Relaxed structures from a DFT study of Ni on Si's site at the C core of the basal 30° Shockley partial in SiC (P63mc)

They can include metastable forms and reference structures, such as a clean host or a free molecule. Learned potentials proposed many of the starting structures, and made any amorphous part.

The defect in the dipole's cell (C448NiSi447, charge +2), relaxed in r2SCAN:
896
Lattice="19.1785 -20.1684 -0.681 18.2296 20.1684 0.7312 0 0 12.3107" pbc="T T T"
C 20.718 -0.311 0.024
Si 20.818 -2.201 0.142
C 15.357 -0.337 0.069
Si 11.838 0.246 0.087
C 17.27 -17.957 0.183
Si 20.838 -17.332 0.189
C 20.887 -15.442 0.244
C 20.897 -5.352 0.247
Si 19.103 -4.729 0.235
C 19.055 -2.832 0.164
C 24.449 -2.792 0.198
Si 15.481 -2.224 0.198
Si 26.233 -2.17 0.233
C 15.553 -15.434 0.279
Si 19.116 -14.807 0.254
C 19.141 -12.913 0.288
C 24.501 -12.927 0.311
Si 15.588 -12.285 0.324
Si 20.927 -12.29 0.289
C 15.592 -10.404 0.327
C 20.932 -10.398 0.302
Si 17.37 -9.771 0.303
Si 22.713 -9.765 0.322
C 17.362 -7.88 0.288
C 22.706 -7.861 0.318
Si 15.583 -7.262 0.304
Si 20.917 -7.245 0.286
C 15.563 -5.379 0.28
Si 13.781 -4.766 0.328
Si 24.475 -4.703 0.283
C 13.742 -2.88 0.302
C 13.806 -12.903 0.364
C 10.256 -10.393 0.433
C 26.287 -10.405 0.38
Si 12.037 -9.774 0.381
Si 28.071 -9.775 0.444
C 12.033 -7.895 0.365
Si 10.252 -7.289 0.43
Si 26.284 -7.224 0.389
C 10.246 -5.422 0.442
C 26.28 -5.306 0.359
Si 10.245 -2.348 0.398
C 28.066 -7.858 0.47
Si 8.475 -4.792 0.512
Si 29.891 -4.71 0.531
C 31.668 -5.348 0.586
C 8.479 -2.918 0.559
C 29.925 -2.796 0.584
Si 8.655 0.239 0.638
C 3.22 -2.844 0.666
Si 5 -2.221 0.656
Si 31.747 -2.199 0.672
C 5.078 -0.327 0.75
C 31.845 -0.297 0.813
Si 3.328 0.313 0.774
Si 35.423 0.322 0.826
Si 30.129 0.376 0.866
C 3.426 2.203 0.868
Si 7.05 2.787 0.935
C 8.844 2.112 0.988
C 30.208 2.246 1.012
Si 33.748 2.85 0.95
C 7.09 4.684 0.991
Si 5.304 5.337 0.96
Si 7.112 7.856 1.036
Si 28.499 2.946 1.146
Si 10.697 5.293 1.113
Si 32.024 5.381 1.065
C 10.689 7.209 1.117
C 12.495 4.678 1.245
C 28.478 4.794 1.167
Si 26.704 5.423 1.25
C 26.708 7.293 1.238
Si 12.472 7.847 1.195
Si 28.486 7.909 1.177
C 12.464 9.751 1.207
Si 24.925 10.402 1.233
C 24.929 12.281 1.231
Si 12.472 12.918 1.24
C 24.997 2.267 1.334
Si 12.518 2.78 1.338
C 23.182 4.756 1.329
Si 16.073 5.346 1.317
Si 21.398 5.378 1.346
C 16.051 7.244 1.275
C 21.384 7.266 1.311
Si 17.825 7.876 1.3
Si 23.151 7.901 1.288
C 17.817 9.766 1.29
C 23.149 9.777 1.27
Si 14.247 10.387 1.255
Si 19.595 10.401 1.293
C 14.251 12.291 1.276
C 19.602 12.294 1.301
Si 17.827 12.915 1.306
Si 23.158 12.911 1.275
C 17.851 14.805 1.336
C 23.174 14.792 1.307
Si 16.082 15.436 1.331
Si 21.411 15.432 1.339
C 14.337 2.186 1.415
C 19.705 2.216 1.432
Si 17.911 2.836 1.424
Si 23.208 2.877 1.384
C 17.865 4.725 1.354
C 16.129 17.334 1.39
Si 17.924 17.963 1.411
Si 19.798 0.322 1.538
Si 25.09 0.394 1.486
C 18 19.859 1.489
C 18.05 -0.322 1.569
C 23.378 -0.294 1.553
Si 14.44 0.294 1.601
C 19.931 -17.959 1.713
Si 18.171 -17.326 1.73
C 16.392 -2.846 1.737
C 21.737 -2.819 1.703
Si 18.145 -2.21 1.689
Si 23.505 -2.188 1.704
C 12.665 -0.358 1.718
C 18.216 -15.439 1.787
Si 16.451 -14.801 1.818
Si 21.794 -14.815 1.793
C 21.818 -12.916 1.826
Si 18.254 -12.288 1.833
Si 23.606 -12.296 1.847
C 18.26 -10.401 1.841
Si 20.039 -9.768 1.838
C 20.03 -7.871 1.827
Si 18.247 -7.252 1.82
C 18.225 -5.364 1.785
C 23.582 -5.334 1.822
Si 16.439 -4.739 1.799
Si 21.78 -4.72 1.78
C 27.19 -2.742 1.836
Si 12.828 -2.24 1.831
C 16.471 -12.912 1.853
Si 12.925 -12.273 1.914
C 12.926 -10.399 1.911
C 23.609 -10.397 1.867
Si 14.703 -9.771 1.87
Si 25.393 -9.766 1.911
C 14.695 -7.883 1.853
C 25.387 -7.851 1.918
Si 12.914 -7.27 1.893
Si 23.596 -7.236 1.861
C 12.896 -5.388 1.883
Si 27.184 -4.682 1.908
Si 9.363 -9.773 1.982
C 9.361 -7.902 1.974
Si 7.588 -7.277 2.033
Si 28.965 -7.234 2.027
C 28.972 -5.32 2.041
Si 11.116 -4.77 1.966
C 11.073 -2.855 1.989
C 7.595 -5.405 2.06
Si 5.837 -4.75 2.114
Si 32.581 -4.726 2.148
Si 7.659 -2.263 2.137
Si 29.016 -2.187 2.115
C 5.872 -2.858 2.173
C 32.624 -2.823 2.21
Si 2.349 -2.208 2.215
C 7.81 -0.37 2.22
Si 34.431 -2.203 2.253
C 2.42 -0.313 2.291
C 29.149 -0.273 2.348
C 34.508 -0.306 2.349
Si 0.669 0.32 2.31
Si 6.02 0.287 2.287
Si 32.757 0.335 2.376
C 6.122 2.175 2.442
Si 4.344 2.821 2.426
C 32.843 2.22 2.483
C 4.394 4.714 2.483
Si 9.78 2.727 2.613
Si 31.106 2.875 2.556
C 9.79 4.646 2.618
C 31.124 4.752 2.608
Si 8.001 5.308 2.554
C 8.008 7.221 2.58
Si 9.793 7.846 2.646
C 27.591 2.336 2.71
Si 29.371 5.418 2.692
C 13.375 7.231 2.749
C 29.373 7.289 2.704
C 9.787 9.754 2.673
Si 11.569 10.388 2.737
Si 27.602 0.541 2.756
C 25.824 4.793 2.81
Si 13.395 5.329 2.784
C 18.721 7.256 2.846
C 24.042 7.283 2.826
Si 15.153 7.866 2.802
Si 20.49 7.888 2.847
Si 25.814 7.909 2.783
C 15.143 9.76 2.8
C 20.485 9.772 2.831
C 25.814 9.777 2.765
Si 16.924 10.395 2.826
Si 22.26 10.405 2.813
C 11.568 12.3 2.764
C 16.93 12.292 2.84
C 22.267 12.292 2.816
Si 15.152 12.914 2.825
Si 20.495 12.916 2.841
C 11.605 2.135 2.881
C 22.356 2.231 2.941
Si 15.237 2.824 2.94
Si 25.818 2.936 2.852
C 15.192 4.714 2.857
C 20.527 4.737 2.895
Si 18.741 5.363 2.886
Si 24.044 5.406 2.854
C 15.175 14.809 2.854
C 20.516 14.803 2.871
Si 18.75 15.436 2.885
C 18.794 17.33 2.94
C 17.039 2.207 2.973
Si 20.569 2.851 2.957
C 15.407 -0.334 3.127
C 20.703 -0.312 3.096
C 26.036 -0.267 3.082
Si 17.148 0.312 3.088
Si 22.442 0.339 3.064
C 19.05 -2.833 3.243
Si 20.811 -2.201 3.22
C 17.268 -17.956 3.258
Si 20.838 -17.332 3.265
C 20.887 -15.442 3.321
Si 19.116 -14.807 3.332
C 20.895 -5.353 3.325
Si 19.101 -4.729 3.313
C 24.442 -2.794 3.278
Si 15.491 -2.221 3.265
Si 26.223 -2.167 3.318
Si 11.792 0.254 3.3
C 15.552 -15.433 3.355
C 13.805 -12.902 3.441
C 19.141 -12.913 3.366
C 24.499 -12.923 3.388
Si 15.588 -12.284 3.4
Si 20.926 -12.29 3.366
C 15.592 -10.403 3.402
C 20.931 -10.398 3.38
Si 17.37 -9.77 3.38
Si 22.713 -9.766 3.4
C 12.033 -7.893 3.444
C 17.362 -7.878 3.364
C 22.705 -7.862 3.396
Si 15.583 -7.259 3.382
Si 20.916 -7.246 3.364
C 15.564 -5.376 3.354
C 26.278 -5.307 3.439
Si 13.784 -4.757 3.398
Si 24.472 -4.704 3.363
C 13.746 -2.869 3.352
C 10.256 -10.39 3.511
C 26.287 -10.404 3.459
Si 12.037 -9.772 3.458
Si 28.071 -9.774 3.523
C 28.066 -7.857 3.548
Si 10.252 -7.287 3.499
Si 26.283 -7.224 3.469
C 10.247 -5.42 3.511
Si 8.476 -4.792 3.598
Si 29.889 -4.704 3.612
Si 10.23 -2.32 3.621
C 31.667 -5.346 3.664
C 8.474 -2.919 3.663
C 3.219 -2.844 3.739
C 29.919 -2.787 3.665
Si 4.999 -2.221 3.727
Si 31.74 -2.194 3.752
C 5.079 -0.326 3.8
Si 3.329 0.313 3.835
C 31.828 -0.292 3.893
Si 8.592 0.261 3.853
Si 35.422 0.323 3.901
C 3.426 2.203 3.944
Si 30.101 0.38 3.987
Si 7.035 2.803 4.018
Si 33.746 2.851 4.027
Si 5.3 5.343 4.038
C 8.81 2.139 4.079
C 30.196 2.253 4.093
C 7.081 4.696 4.07
Si 32.023 5.382 4.142
Si 7.111 7.857 4.113
C 10.219 -0.506 4.167
Si 28.479 2.951 4.248
C 28.479 4.805 4.243
Si 10.7 5.298 4.186
C 10.691 7.213 4.192
C 12.505 4.694 4.313
Si 26.704 5.427 4.33
C 26.707 7.297 4.316
Si 12.473 7.852 4.272
Si 28.485 7.911 4.254
C 12.464 9.755 4.285
C 23.148 9.778 4.348
Si 14.248 10.389 4.333
Si 24.924 10.403 4.312
C 24.928 12.281 4.31
Si 12.471 12.92 4.318
C 24.986 2.26 4.412
Si 12.538 2.803 4.402
C 17.866 4.727 4.432
C 23.178 4.756 4.408
Si 16.076 5.352 4.395
Si 21.396 5.379 4.424
C 16.053 7.248 4.353
C 21.382 7.267 4.389
Si 17.826 7.878 4.378
Si 23.149 7.902 4.367
C 17.818 9.767 4.367
Si 19.595 10.401 4.371
C 14.251 12.293 4.353
C 19.603 12.294 4.379
Si 17.827 12.915 4.384
Si 23.158 12.911 4.352
C 17.851 14.806 4.414
C 23.173 14.792 4.381
Si 16.081 15.437 4.409
Si 21.41 15.432 4.415
C 14.361 2.197 4.484
C 19.707 2.216 4.511
Si 17.915 2.838 4.502
Si 23.207 2.874 4.463
C 16.129 17.335 4.465
Si 17.924 17.963 4.488
C 23.345 -0.294 4.614
Si 19.797 0.322 4.621
Si 25.065 0.374 4.566
C 17.999 19.859 4.566
C 12.85 -0.36 4.745
C 18.049 -0.319 4.654
Si 14.539 0.303 4.657
C 19.933 -17.96 4.791
Si 18.172 -17.328 4.807
C 16.383 -2.839 4.819
C 21.729 -2.822 4.779
Si 18.141 -2.208 4.77
Si 23.493 -2.184 4.779
C 18.215 -15.439 4.865
Si 16.45 -14.801 4.896
Si 21.79 -14.811 4.871
C 16.47 -12.911 4.931
C 21.817 -12.913 4.904
Si 18.253 -12.287 4.911
Si 23.606 -12.296 4.926
C 18.258 -10.4 4.919
C 23.609 -10.397 4.946
Si 14.708 -9.773 4.948
Si 20.038 -9.768 4.916
C 14.705 -7.891 4.93
C 20.029 -7.871 4.905
Si 18.244 -7.251 4.898
Si 23.595 -7.237 4.939
C 18.221 -5.362 4.864
C 23.58 -5.337 4.9
Si 16.434 -4.733 4.879
Si 21.778 -4.721 4.858
C 27.19 -2.739 4.912
Si 12.874 -2.249 4.897
Si 12.926 -12.268 4.992
C 12.928 -10.395 4.989
Si 25.393 -9.766 4.989
C 25.387 -7.851 4.997
Si 12.93 -7.28 4.971
C 12.929 -5.412 4.96
Si 11.154 -4.832 5.035
Si 27.185 -4.675 4.987
C 11.17 -3.003 5.046
Si 9.365 -9.767 5.061
C 9.365 -7.89 5.053
Si 7.588 -7.275 5.112
Si 28.965 -7.233 5.104
C 7.59 -5.404 5.139
C 28.972 -5.32 5.119
Si 5.829 -4.754 5.191
Si 32.582 -4.726 5.225
Si 7.604 -2.25 5.213
Si 29.014 -2.16 5.206
C 5.845 -2.868 5.251
C 32.628 -2.824 5.283
Si 2.357 -2.208 5.294
Si 34.432 -2.203 5.328
C 7.617 -0.357 5.31
C 2.438 -0.313 5.37
C 34.514 -0.305 5.42
Si 0.677 0.318 5.387
Si 5.931 0.304 5.374
Si 32.768 0.336 5.449
C 29.141 -0.257 5.473
C 6.098 2.19 5.52
Si 4.333 2.832 5.505
C 32.844 2.222 5.557
Si 31.104 2.876 5.633
C 4.387 4.721 5.561
Si 8.003 5.31 5.629
Si 9.8 2.745 5.671
C 9.796 4.656 5.691
C 31.125 4.756 5.685
C 8.008 7.222 5.657
Si 9.793 7.846 5.723
C 27.584 2.376 5.782
Si 29.374 5.429 5.765
C 13.376 7.235 5.827
C 29.376 7.297 5.779
C 9.787 9.754 5.751
C 25.816 9.781 5.843
Si 11.57 10.388 5.816
C 11.568 12.3 5.842
C 10.253 -0.503 5.902
C 11.639 2.169 5.92
Si 25.827 2.94 5.917
C 15.195 4.721 5.935
C 25.818 4.801 5.886
Si 13.398 5.334 5.861
Si 24.044 5.408 5.931
C 18.721 7.257 5.925
C 24.04 7.287 5.904
Si 15.154 7.867 5.881
Si 20.491 7.888 5.925
Si 25.814 7.912 5.861
C 15.144 9.761 5.878
C 20.486 9.772 5.909
Si 16.925 10.395 5.904
Si 22.261 10.407 5.892
C 16.931 12.293 5.917
C 22.268 12.294 5.895
Si 15.152 12.914 5.902
Si 20.495 12.917 5.919
C 15.176 14.809 5.931
C 20.518 14.804 5.95
C 22.358 2.23 6.023
Si 15.244 2.834 6.016
Si 20.571 2.851 6.038
C 20.527 4.737 5.975
Si 18.742 5.364 5.966
Si 18.751 15.437 5.963
C 18.797 17.332 6.018
C 25.943 -0.286 6.087
Si 22.443 0.337 6.14
Si 27.579 0.558 6.137
C 17.044 2.211 6.053
C 15.411 -0.319 6.232
C 20.705 -0.312 6.181
Si 11.877 0.291 6.194
Si 17.153 0.317 6.184
C 17.269 -17.957 6.335
Si 20.837 -17.332 6.345
C 19.05 -2.833 6.322
Si 20.811 -2.202 6.299
C 15.552 -15.433 6.433
C 20.887 -15.442 6.399
Si 19.116 -14.808 6.41
C 19.14 -12.913 6.444
Si 20.926 -12.29 6.445
C 17.36 -7.875 6.444
Si 20.916 -7.246 6.442
C 15.559 -5.367 6.436
C 20.895 -5.353 6.404
Si 19.101 -4.728 6.391
Si 24.468 -4.705 6.44
C 24.429 -2.802 6.353
Si 15.491 -2.206 6.357
Si 26.201 -2.151 6.372
C 13.805 -12.901 6.519
C 24.501 -12.927 6.466
Si 15.587 -12.283 6.479
C 15.592 -10.401 6.483
C 20.931 -10.398 6.458
C 26.288 -10.406 6.537
Si 12.037 -9.769 6.536
Si 17.369 -9.768 6.459
Si 22.713 -9.765 6.479
C 12.033 -7.889 6.52
C 22.705 -7.862 6.475
Si 15.58 -7.254 6.46
Si 26.283 -7.221 6.547
C 26.278 -5.303 6.517
Si 13.778 -4.738 6.484
C 13.737 -2.836 6.456
Si 10.255 -2.3 6.512
C 10.257 -10.39 6.589
Si 28.071 -9.774 6.6
C 28.066 -7.857 6.626
Si 10.254 -7.278 6.585
C 10.251 -5.405 6.595
C 31.671 -5.349 6.741
Si 8.482 -4.778 6.664
Si 29.895 -4.705 6.687
C 8.492 -2.9 6.706
C 29.935 -2.798 6.738
C 3.222 -2.843 6.823
Si 5.004 -2.22 6.814
Si 31.754 -2.195 6.827
Si 8.679 0.251 6.753
C 5.083 -0.326 6.914
Si 3.331 0.313 6.934
C 31.874 -0.296 6.967
Si 35.422 0.322 6.977
Si 30.149 0.355 7.037
C 3.426 2.203 7.025
C 8.842 2.118 7.126
Si 7.049 2.789 7.083
Si 33.746 2.85 7.103
C 7.09 4.685 7.144
Si 5.304 5.338 7.115
C 30.201 2.247 7.167
Si 32.023 5.383 7.219
Si 7.113 7.856 7.191
Si 28.486 2.984 7.296
C 28.489 4.83 7.319
Si 10.702 5.295 7.264
C 10.69 7.211 7.271
Si 28.487 7.911 7.332
C 12.504 4.697 7.389
Si 26.708 5.431 7.402
C 16.052 7.248 7.433
C 26.708 7.3 7.393
Si 12.473 7.849 7.352
Si 23.15 7.902 7.444
C 12.464 9.753 7.364
C 17.817 9.767 7.445
C 23.149 9.778 7.426
Si 14.248 10.388 7.411
Si 19.595 10.401 7.449
Si 24.925 10.404 7.39
C 14.252 12.291 7.431
C 24.929 12.283 7.388
Si 12.473 12.919 7.395
Si 23.158 12.912 7.432
C 24.999 2.255 7.488
Si 12.537 2.801 7.46
Si 23.216 2.872 7.54
C 17.866 4.728 7.512
C 23.181 4.754 7.485
Si 16.075 5.352 7.476
Si 21.399 5.377 7.502
C 21.383 7.266 7.467
Si 17.826 7.878 7.457
C 19.603 12.294 7.456
Si 17.827 12.915 7.462
C 17.851 14.806 7.491
C 23.175 14.794 7.464
Si 16.081 15.437 7.486
Si 21.411 15.433 7.495
C 16.129 17.335 7.542
Si 25.067 0.361 7.626
C 14.358 2.214 7.556
C 19.708 2.217 7.592
Si 17.915 2.84 7.583
Si 17.924 17.964 7.565
C 17.999 19.859 7.641
C 18.06 -0.319 7.739
C 23.348 -0.298 7.709
Si 14.46 0.33 7.734
Si 19.804 0.323 7.705
Si 18.147 -2.208 7.85
C 12.698 -0.274 7.802
C 19.931 -17.96 7.869
Si 18.17 -17.328 7.885
C 18.215 -15.44 7.943
Si 21.794 -14.816 7.948
C 18.224 -5.362 7.942
Si 21.778 -4.721 7.937
C 16.392 -2.841 7.897
C 21.73 -2.823 7.86
Si 23.496 -2.188 7.858
Si 16.45 -14.802 7.973
C 16.47 -12.912 8.008
C 21.819 -12.916 7.981
Si 18.253 -12.288 7.988
Si 23.607 -12.296 8.003
C 18.259 -10.4 7.996
C 23.609 -10.397 8.023
Si 14.703 -9.766 8.025
Si 20.038 -9.767 7.994
C 14.693 -7.877 8.008
C 20.029 -7.871 7.983
Si 12.912 -7.259 8.047
Si 18.246 -7.251 7.976
Si 23.595 -7.236 8.018
C 12.892 -5.372 8.035
C 23.58 -5.336 7.98
Si 16.438 -4.734 7.956
C 27.205 -2.72 7.98
Si 12.818 -2.173 7.999
Si 12.926 -12.269 8.07
C 12.927 -10.396 8.066
Si 9.364 -9.771 8.137
Si 25.393 -9.766 8.067
C 9.362 -7.898 8.127
C 25.387 -7.851 8.074
Si 11.115 -4.741 8.118
Si 27.19 -4.666 8.059
C 11.067 -2.801 8.137
Si 7.59 -7.271 8.187
Si 28.966 -7.233 8.181
C 7.601 -5.395 8.213
C 28.974 -5.319 8.195
Si 5.842 -4.745 8.269
Si 32.583 -4.727 8.303
C 5.886 -2.851 8.328
Si 7.68 -2.253 8.289
Si 29.051 -2.169 8.278
C 32.631 -2.825 8.364
Si 2.35 -2.208 8.371
Si 34.435 -2.203 8.408
C 7.865 -0.362 8.376
C 2.42 -0.313 8.448
Si 6.043 0.288 8.443
C 34.523 -0.307 8.504
Si 0.668 0.319 8.465
Si 32.777 0.332 8.531
Si 27.645 0.554 8.516
C 29.279 -0.293 8.574
C 6.131 2.175 8.596
C 32.849 2.22 8.636
Si 4.347 2.819 8.58
C 4.396 4.712 8.638
Si 9.779 2.703 8.737
Si 31.108 2.873 8.702
Si 8.003 5.302 8.707
C 8.01 7.216 8.735
C 9.8 4.634 8.768
C 31.127 4.754 8.763
Si 29.376 5.428 8.846
Si 9.794 7.843 8.802
C 9.787 9.752 8.829
C 27.624 2.372 8.862
Si 13.392 5.32 8.943
C 13.374 7.226 8.907
C 29.376 7.297 8.863
Si 25.815 7.91 8.938
C 25.815 9.779 8.921
Si 11.569 10.387 8.894
C 11.569 12.299 8.919
C 11.63 2.136 8.965
Si 25.852 2.932 8.987
C 15.191 4.716 9.017
C 25.828 4.794 8.96
Si 18.742 5.363 9.045
Si 24.05 5.404 9.006
C 18.721 7.256 9.004
C 24.043 7.284 8.981
Si 15.152 7.863 8.96
Si 20.491 7.888 9.003
C 15.143 9.758 8.956
C 20.485 9.772 8.987
Si 16.924 10.394 8.981
Si 22.26 10.406 8.969
C 16.931 12.291 8.995
C 22.267 12.292 8.972
Si 15.153 12.913 8.98
Si 20.495 12.917 8.997
C 15.177 14.808 9.01
C 20.516 14.803 9.027
Si 18.749 15.436 9.04
C 17.035 2.207 9.13
C 22.36 2.23 9.101
Si 15.235 2.828 9.095
Si 20.572 2.851 9.116
C 20.528 4.737 9.053
C 18.794 17.331 9.096
C 26.075 -0.245 9.197
Si 17.138 0.312 9.249
Si 22.451 0.34 9.225
C 15.39 -0.331 9.279
C 20.711 -0.311 9.268
C 17.27 -17.958 9.415
Si 20.839 -17.333 9.42
C 19.052 -2.832 9.403
C 24.451 -2.788 9.427
Si 15.483 -2.218 9.421
Si 20.814 -2.201 9.379
Si 26.235 -2.135 9.449
Ni 11.677 0.211 9.448
C 15.553 -15.434 9.512
C 20.888 -15.443 9.476
Si 19.116 -14.808 9.487
C 19.141 -12.913 9.521
C 24.5 -12.925 9.543
Si 20.927 -12.29 9.522
C 20.931 -10.398 9.535
Si 17.369 -9.77 9.536
C 17.361 -7.877 9.52
Si 15.581 -7.257 9.537
Si 20.916 -7.246 9.521
C 15.56 -5.373 9.509
C 20.896 -5.352 9.483
Si 13.779 -4.751 9.55
Si 19.102 -4.728 9.47
Si 24.477 -4.698 9.514
C 13.734 -2.859 9.508
C 13.806 -12.903 9.597
Si 15.587 -12.284 9.555
C 15.592 -10.402 9.557
C 26.288 -10.406 9.613
Si 12.037 -9.771 9.612
Si 22.713 -9.766 9.556
C 12.033 -7.892 9.596
C 22.705 -7.862 9.553
Si 10.253 -7.284 9.65
Si 26.284 -7.221 9.621
C 26.282 -5.302 9.59
C 10.257 -10.391 9.667
Si 28.071 -9.775 9.677
C 28.067 -7.858 9.702
C 10.249 -5.414 9.66
C 31.672 -5.352 9.819
Si 8.482 -4.784 9.754
Si 29.896 -4.714 9.765
C 8.488 -2.904 9.822
C 29.938 -2.81 9.823
Si 10.251 -2.302 9.801
C 3.223 -2.842 9.893
Si 5.005 -2.219 9.881
Si 31.757 -2.196 9.909
C 5.09 -0.325 9.952
Si 3.334 0.312 9.988
Si 8.634 0.283 10.025
C 31.878 -0.297 10.06
Si 35.425 0.321 10.06
Si 30.153 0.36 10.094
C 3.43 2.202 10.099
C 8.825 2.146 10.23
C 30.219 2.241 10.248
Si 7.041 2.803 10.172
Si 33.748 2.849 10.181
C 7.085 4.694 10.225
Si 5.302 5.341 10.193
Si 10.701 5.282 10.342
Si 32.024 5.381 10.296
C 10.69 7.203 10.347
Si 7.112 7.854 10.269
Si 28.507 2.95 10.36
C 28.487 4.804 10.403
Si 12.471 7.845 10.429
Si 28.487 7.91 10.411
C 12.464 9.75 10.441
C 10.252 -0.515 10.541
Si 12.525 2.731 10.547
C 12.495 4.655 10.463
Si 26.711 5.423 10.478
C 16.052 7.244 10.511
C 21.384 7.266 10.544
C 26.709 7.294 10.471
Si 17.825 7.876 10.535
Si 23.152 7.901 10.521
C 17.817 9.765 10.523
C 23.15 9.778 10.503
Si 14.248 10.386 10.489
Si 19.595 10.401 10.526
Si 24.925 10.404 10.466
C 14.252 12.289 10.509
C 19.602 12.293 10.534
C 24.929 12.283 10.463
Si 12.473 12.916 10.473
Si 17.827 12.914 10.539
Si 23.159 12.913 10.506
C 23.175 14.795 10.535
C 14.347 2.178 10.635
C 25.004 2.27 10.561
Si 23.215 2.876 10.615
C 17.864 4.724 10.59
C 23.183 4.756 10.562
Si 16.072 5.347 10.555
Si 21.4 5.378 10.579
C 17.851 14.805 10.57
Si 16.082 15.436 10.564
Si 21.411 15.433 10.57
C 16.13 17.334 10.623
Si 17.924 17.963 10.644
Si 25.113 0.396 10.678
C 19.703 2.215 10.669
Si 17.908 2.835 10.661
C 18.001 19.859 10.724
C 18.039 -0.321 10.814
C 23.394 -0.292 10.785
Si 14.471 0.29 10.778
Si 19.794 0.321 10.782
C 19.934 -17.961 10.946
C 21.742 -2.818 10.936
Si 18.139 -2.209 10.926
Si 23.512 -2.186 10.932
Si 18.172 -17.328 10.963
C 18.216 -15.44 11.02
Si 21.792 -14.812 11.026
C 18.221 -5.363 11.02
Si 16.433 -4.737 11.033
Si 21.783 -4.719 11.013
C 16.381 -2.842 10.973
C 12.779 -0.426 10.964
Si 16.451 -14.802 11.051
C 16.47 -12.911 11.086
C 21.817 -12.914 11.059
Si 12.925 -12.272 11.148
Si 18.254 -12.288 11.065
Si 23.607 -12.296 11.081
C 12.927 -10.398 11.143
C 18.259 -10.401 11.073
C 23.609 -10.397 11.101
Si 14.708 -9.776 11.102
Si 20.038 -9.768 11.072
Si 25.393 -9.766 11.143
C 14.705 -7.895 11.085
C 20.029 -7.871 11.06
Si 12.93 -7.286 11.124
Si 18.244 -7.252 11.053
Si 23.597 -7.235 11.094
C 12.927 -5.421 11.112
C 23.585 -5.333 11.054
Si 27.187 -4.676 11.137
C 27.198 -2.734 11.062
Si 12.857 -2.294 11.07
Si 9.365 -9.768 11.214
C 9.365 -7.891 11.205
C 25.388 -7.85 11.15
Si 11.149 -4.85 11.194
C 11.158 -3.028 11.222
Si 7.588 -7.275 11.264
Si 28.965 -7.236 11.259
C 7.591 -5.404 11.29
C 28.973 -5.323 11.274
Si 5.83 -4.753 11.346
Si 29.027 -2.187 11.341
Si 32.583 -4.729 11.381
C 5.848 -2.867 11.406
C 32.631 -2.828 11.444
Si 7.61 -2.251 11.373
Si 2.357 -2.208 11.448
Si 34.435 -2.204 11.488
C 7.633 -0.355 11.466
C 2.439 -0.313 11.523
Si 0.677 0.318 11.543
Si 5.938 0.305 11.524
C 29.18 -0.278 11.582
C 34.521 -0.308 11.587
Si 32.777 0.332 11.607
C 6.106 2.189 11.675
C 32.852 2.219 11.717
Si 4.337 2.831 11.66
C 4.389 4.72 11.716
Si 9.803 2.736 11.839
Si 31.115 2.875 11.779
C 31.127 4.752 11.842
Si 8.004 5.307 11.787
C 8.008 7.219 11.813
Si 27.619 0.54 11.898
C 27.602 2.335 11.93
C 9.796 4.648 11.852
Si 29.375 5.42 11.922
C 29.375 7.29 11.94
Si 9.794 7.842 11.878
C 9.787 9.752 11.905
C 25.827 4.792 12.04
Si 13.386 5.307 12.017
C 13.371 7.218 11.982
Si 15.15 7.86 12.036
Si 25.816 7.909 12.015
C 15.141 9.756 12.034
C 25.816 9.779 11.998
Si 11.569 10.386 11.971
Si 22.261 10.406 12.046
C 11.569 12.298 11.997
C 22.268 12.293 12.049
C 11.629 2.134 12.102
Si 25.828 2.937 12.072
C 15.186 4.704 12.092
C 20.529 4.736 12.129
Si 18.742 5.362 12.12
Si 24.047 5.405 12.084
C 18.722 7.255 12.08
C 24.044 7.283 12.059
Si 20.491 7.888 12.08
C 20.486 9.772 12.064
Si 16.923 10.392 12.059
C 16.93 12.29 12.073
Si 15.152 12.912 12.057
Si 20.495 12.917 12.074
C 15.177 14.807 12.088
C 20.518 14.804 12.104
Si 18.751 15.436 12.118
C 10.22 -0.552 12.176
C 17.028 2.203 12.209
C 22.363 2.231 12.175
Si 15.224 2.812 12.175
Si 20.571 2.85 12.191
C 18.798 17.332 12.174
C 26.066 -0.263 12.32
Si 17.122 0.309 12.332
Si 22.462 0.341 12.296
